Relaxed structures: In0.0625Al0.1875Ga0.75As/In0.375Al0.625As on InP(001)

Each layer is strained to the substrate's lattice, and an alloy is one quasirandom cell.

Bulk In0.0625Al0.1875Ga0.75As, strained in its (001) plane (3 Al, 16 As, 12 Ga and 1 In atoms), relaxed in r2SCAN+rVV10:
32
Lattice="8.3226 0 0 0 8.3226 0 0 0 10.9737" pbc="T T T"
Ga 4.158 0 0.692
In 8.32 0.002 0.687
Ga 0.002 4.162 0.679
Ga 4.16 4.161 0.686
As 2.17 0 2.137
As 6.145 0 2.146
As 2.081 4.163 2.061
As 6.244 4.161 2.064
Al 6.227 2.096 3.447
Al 6.227 6.227 3.447
Ga 2.099 2.096 3.456
Ga 2.098 6.228 3.455
As 0 2.08 4.795
As 4.164 2.094 4.821
As 0.001 6.243 4.794
As 4.163 6.229 4.82
Ga 0.002 4.163 6.168
Ga 4.159 4.163 6.173
Ga 0.003 8.321 6.172
Ga 4.159 8.321 6.177
As 2.08 -0.001 7.547
As 6.243 -0.001 7.55
As 2.093 4.161 7.522
As 6.228 4.159 7.524
Ga 2.096 2.096 8.894
Al 6.228 2.096 8.895
Ga 2.095 6.225 8.893
Ga 6.227 6.224 8.891
As 0 2.174 10.205
As 0 6.152 10.21
As 4.161 2.08 10.284
As 4.16 6.242 10.286

A superlattice of the two layers (20 Al, 48 As, 17 Ga and 11 In atoms), relaxed in r2SCAN:
96
Lattice="8.3226 0 0 0 8.3226 0 0 0 33.7027" pbc="T T T"
In 8.317 8.273 0.641
Ga 4.162 4.201 0.7
Ga 8.322 4.207 0.655
Ga 4.16 8.28 0.679
As 2.072 4.189 2.049
As 6.252 4.188 2.058
As 2.161 8.299 2.11
As 6.153 8.301 2.122
Ga 2.093 2.095 3.412
Al 6.231 2.095 3.408
Ga 2.093 6.232 3.457
Al 6.23 6.231 3.453
As 4.163 2.093 4.781
As 8.322 2.079 4.764
As 0 6.245 4.792
As 4.162 6.231 4.811
Ga 0.002 4.159 6.148
Ga 4.158 4.158 6.149
Ga 0.003 0.004 6.151
Ga 4.159 0.004 6.154
As 2.078 0.003 7.522
As 6.245 0.003 7.524
As 2.093 4.159 7.502
As 6.228 4.157 7.503
Ga 2.094 2.093 8.87
Al 6.23 2.093 8.868
Ga 2.093 6.229 8.871
Ga 6.23 6.228 8.867
As 4.162 2.071 10.246
As 8.322 2.172 10.181
As 0 6.158 10.199
As 4.161 6.252 10.26
Ga 0 4.156 11.632
Ga 4.163 4.154 11.602
Ga 4.16 0.009 11.652
In 8.318 0.012 11.655
As 2.102 4.153 12.985
As 6.223 4.15 12.994
As 2.174 0.015 13.103
As 6.142 0.016 13.117
Ga 2.122 2.117 14.427
Al 6.209 2.116 14.426
Ga 2.121 6.211 14.373
Al 6.21 6.212 14.37
As 0.001 2.172 15.739
As 0.001 6.153 15.654
As 4.168 6.221 15.772
As 4.168 2.099 15.857
Al 0.005 4.202 17.14
Al 4.16 4.198 17.183
In 0.003 8.288 17.182
Al 4.159 8.283 17.16
As 2.075 4.268 18.512
As 6.251 4.268 18.508
As 2.198 8.219 18.625
As 6.125 8.219 18.623
In 2.118 2.116 20.022
In 6.206 2.116 20.021
Al 2.111 6.207 20.035
Al 6.212 6.207 20.033
As 0 6.237 21.344
As 0 2.075 21.517
As 4.162 6.121 21.457
As 4.162 2.183 21.631
In 0 4.199 23.008
Al 4.162 4.191 23.008
In 0 8.274 23.005
In 4.162 8.276 23.003
As 2.19 4.174 24.481
As 6.132 4.174 24.481
As 2.08 8.315 24.59
As 6.243 8.315 24.591
Al 2.111 2.112 25.878
Al 6.211 2.112 25.878
Al 2.111 6.215 25.869
Al 6.211 6.215 25.87
As 0 6.125 27.143
As 0 2.193 27.194
As 4.161 2.073 27.303
As 4.161 6.249 27.254
Al -0.001 4.191 28.641
Al 4.16 4.19 28.62
In 8.322 8.293 28.625
Al 4.161 8.291 28.661
As 2.097 4.26 29.978
As 6.223 4.26 29.977
As 2.173 8.226 30.101
As 6.148 8.227 30.101
In 2.119 2.12 31.503
In 6.2 2.121 31.504
Al 2.113 6.202 31.499
Al 6.207 6.202 31.497
As 8.321 6.137 32.808
As 4.16 6.22 32.935
As 8.321 2.183 32.997
As 4.158 2.091 33.121
